Relaxed surfaces of InAs2GaCd4S4 (Cm)

Miller indices refer to the conventional cell with roughly a = 21.6 Å, b = 4.1 Å, c = 6.8 Å, beta = 90.1°. A slab's termination, or an adsorbate's site, needn't be the most stable one. Unless it was free, the lattice is the bulk crystal's, which may come from another functional.

A (100) slab (2 As, 4 Cd, 1 Ga, 1 In and 4 S atoms), relaxed in r2SCAN+rVV10 with the first 4 atoms held:
12
Lattice="4.1179 0 0 0 6.7856 0 0 0 22.8883" pbc="T T F"
Cd 2.059 3.534 10.75
S 2.059 6.115 10.828
Cd 0 0.262 11.982
S 0 2.787 12.077
As 0 6.006 6.935
Ga 0 3.8 7.745
As 2.059 2.623 8.285
In 2.059 6.747 8.336
S 0 6.21 14.394
Cd 0 3.622 14.526
Cd 2.059 0.675 15.05
S 2.059 2.964 15.797

A (010) slab (10 As, 20 Cd, 5 Ga, 5 In and 20 S atoms), relaxed in r2SCAN+rVV10:
60
Lattice="6.7856 0 0 -0.0279 21.5274 0 0 0 22.6158" pbc="T T F"
As 5.815 5.01 6.807
S 6.175 12.106 7.027
As 2.686 16.436 6.997
S 2.797 9.522 7.088
S 6.085 19.249 7.08
S 2.714 2.512 7.166
Cd 0.252 2.885 7.583
Cd 0.461 9.992 7.609
In 0.299 17.069 7.604
Ga 3.703 4.458 7.719
Cd 3.856 11.657 7.652
Cd 3.706 18.698 7.676
In 6.675 5.952 9.092
S 6.116 1.199 9.231
Cd 3.57 1.28 9.219
Cd 3.475 8.328 9.212
S 6.076 8.435 9.213
Cd 0.09 13.206 9.194
S 2.685 13.26 9.242
Ga 3.28 15.565 9.192
As 5.74 15.551 9.195
Cd 0.151 20.346 9.195
S 2.701 20.415 9.248
As 2.536 5.878 9.286
Cd 0.064 2.49 11.308
S 2.669 2.501 11.308
Ga 3.339 4.761 11.308
As 5.78 4.87 11.308
Cd 0.192 9.545 11.308
S 2.735 9.645 11.308
S 6.121 11.942 11.308
Cd 3.574 12.054 11.308
As 2.555 16.604 11.308
In 6.713 16.717 11.308
Cd 3.439 19.086 11.308
S 6.042 19.187 11.308
As 2.536 5.878 13.33
S 6.116 1.199 13.385
Cd 3.57 1.28 13.396
Cd 3.475 8.328 13.403
S 6.076 8.435 13.403
Cd 0.09 13.206 13.421
S 2.685 13.26 13.373
Ga 3.28 15.565 13.424
As 5.74 15.551 13.42
Cd 0.151 20.346 13.421
S 2.701 20.415 13.368
In 6.675 5.952 13.524
Ga 3.703 4.458 14.897
Cd 3.706 18.698 14.94
Cd 0.252 2.885 15.032
Cd 0.461 9.992 15.007
Cd 3.856 11.657 14.964
In 0.299 17.069 15.012
S 2.714 2.512 15.449
S 2.797 9.522 15.528
S 6.085 19.249 15.536
S 6.175 12.106 15.589
As 2.686 16.436 15.618
As 5.815 5.01 15.809

A (100) slab (2 As, 4 Cd, 1 Ga, 1 In and 4 S atoms), relaxed in r2SCAN+rVV10 with the first 4 atoms held:
12
Lattice="4.1179 0 0 0 6.7856 0 0 0 22.882" pbc="T T F"
Ga 2.059 3.392 10.805
As 2.059 5.818 10.814
As 0 2.617 11.907
In 0 0.009 12.009
S 0 6.265 7.019
Cd 0 4.014 7.874
Cd 2.059 0.07 8.367
S 2.059 2.714 8.547
Cd 0 3.49 14.419
S 0 6.129 14.479
Cd 2.059 0.628 15.11
S 2.059 2.934 15.777

A (910) slab (10 As, 20 Cd, 5 Ga, 5 In and 20 S atoms), relaxed in r2SCAN+rVV10 with the first 12 atoms held:
60
Lattice="6.7856 0 0 -0.0139 21.4298 0 0 0 22.8526" pbc="T T F"
As 2.617 1.24 11.327
In 0.009 1.291 11.415
Cd 3.52 6.036 11.384
Cd 0.248 8.435 11.415
S 6.147 13.179 11.385
Ga 3.378 20.336 11.408
As 5.804 20.34 11.415
S 6.102 6.075 11.451
S 2.773 8.483 11.497
Cd 3.621 13.246 11.499
Cd 0.126 15.604 11.459
S 2.708 15.642 11.526
As 5.84 5.925 7.013
As 2.758 8.467 6.986
S 6.212 13.025 7.136
S 6.207 20.154 7.074
S 2.769 1.412 7.335
S 2.838 15.704 7.27
In 0.326 8.053 7.646
Cd 0.363 0.917 7.749
Cd 0.503 15.145 7.729
Ga 3.612 6.385 7.77
Cd 3.925 13.57 7.826
Cd 3.948 20.721 7.808
In 6.764 4.913 9.249
Ga 3.387 2.444 9.307
As 5.83 2.491 9.323
As 2.602 4.783 9.28
Cd 3.488 9.535 9.262
Cd 0.218 11.991 9.289
S 6.143 16.722 9.303
Cd 0.091 19.17 9.317
S 6.102 9.602 9.354
S 2.772 12.019 9.443
Cd 3.588 16.815 9.401
S 2.705 19.227 9.446
As 2.603 19.1 13.374
Cd 3.497 2.457 13.5
S 6.109 2.494 13.545
S 2.756 4.913 13.541
S 6.152 9.638 13.46
As 5.809 16.747 13.525
Ga 3.367 16.753 13.507
In 6.77 19.151 13.542
Cd 0.204 4.891 13.566
Cd 3.595 9.707 13.6
Cd 0.043 12.103 13.636
S 2.695 12.136 13.61
Cd 3.885 6.503 15.117
Cd 0.508 8.114 15.106
Ga 3.746 13.622 15.056
Cd 3.767 20.696 15.062
Cd 0.528 0.964 15.161
In 0.177 15.14 15.186
As 2.674 15.699 15.604
S 2.845 1.455 15.734
S 6.212 5.989 15.686
S 2.818 8.628 15.731
S 6.145 20.284 15.694
As 5.849 12.95 15.924

A (110) slab (6 As, 12 Cd, 3 Ga, 3 In and 12 S atoms), relaxed in r2SCAN+rVV10 with the first 12 atoms held:
36
Lattice="6.7856 0 0 -0.0139 10.9588 0 0 0 25.6131" pbc="T T F"
Cd 0.154 1.632 11.235
S 2.736 1.708 11.249
Ga 3.406 3.923 11.673
As 5.832 3.932 11.675
Cd 0.262 8.63 12.573
S 2.787 8.723 12.591
Cd 3.649 0.116 13.041
S 6.161 10.945 13.016
As 2.631 4.619 13.902
In 0.023 4.719 13.921
Cd 3.534 7.033 14.364
S 6.115 7.109 14.379
S 2.788 2.46 7.221
As 5.874 4.982 7.305
Cd 0.332 2.763 7.657
Ga 3.763 4.276 8.115
S 2.888 9.399 8.387
S 6.16 0.783 8.931
Cd 3.583 0.77 8.97
Cd 0.557 9.575 8.992
In 6.74 5.439 9.73
As 2.606 5.415 9.911
Cd 3.542 7.863 10.275
S 6.134 7.856 10.329
Cd 0.166 0.804 15.335
S 2.751 0.948 15.278
As 5.832 3.138 15.755
Ga 3.375 3.198 15.772
S 2.758 7.951 16.635
Cd 3.943 10.141 16.593
Cd 0.175 7.982 16.679
S 6.262 10.3 17.261
In 0.383 4.361 17.588
Cd 3.807 5.966 17.842
As 2.768 3.628 18.086
S 6.178 6.401 18.512

A (310) slab (6 As, 12 Cd, 3 Ga, 3 In and 12 S atoms), relaxed in r2SCAN+rVV10 with the first 12 atoms held:
36
Lattice="6.7856 0 0 -0.0139 12.4101 0 0 0 22.813" pbc="T T F"
In 0.023 0.068 10.812
Cd 0.262 4.205 10.813
Cd 0.14 8.385 10.838
As 2.617 12.389 10.762
S 2.787 4.287 10.86
S 2.722 8.453 10.876
Cd 3.534 2.112 11.985
S 6.115 2.179 12.024
S 6.161 6.249 11.985
Ga 3.392 10.409 11.999
As 5.818 10.416 12.003
Cd 3.635 6.364 12.051
As 2.883 1.97 6.949
S 2.976 6.291 7.19
S 2.865 10.509 7.242
In 0.485 2.079 7.69
Cd 0.653 6.245 7.785
Cd 0.48 10.459 7.784
Ga 3.346 0.056 8.394
As 5.824 0.079 8.372
Cd 3.494 4.087 8.361
S 6.144 4.2 8.407
S 6.176 8.287 8.382
Cd 3.596 8.387 8.425
As 2.575 10.328 14.303
S 2.77 2.233 14.436
Cd 0.186 2.175 14.472
Cd 0.04 6.422 14.497
S 2.728 6.441 14.465
In 6.697 10.36 14.491
Cd 3.887 0.047 15.014
Cd 3.991 4.318 15.046
Ga 3.85 8.395 15
S 6.237 0.104 15.702
S 6.309 4.251 15.696
As 5.95 8.372 16.005
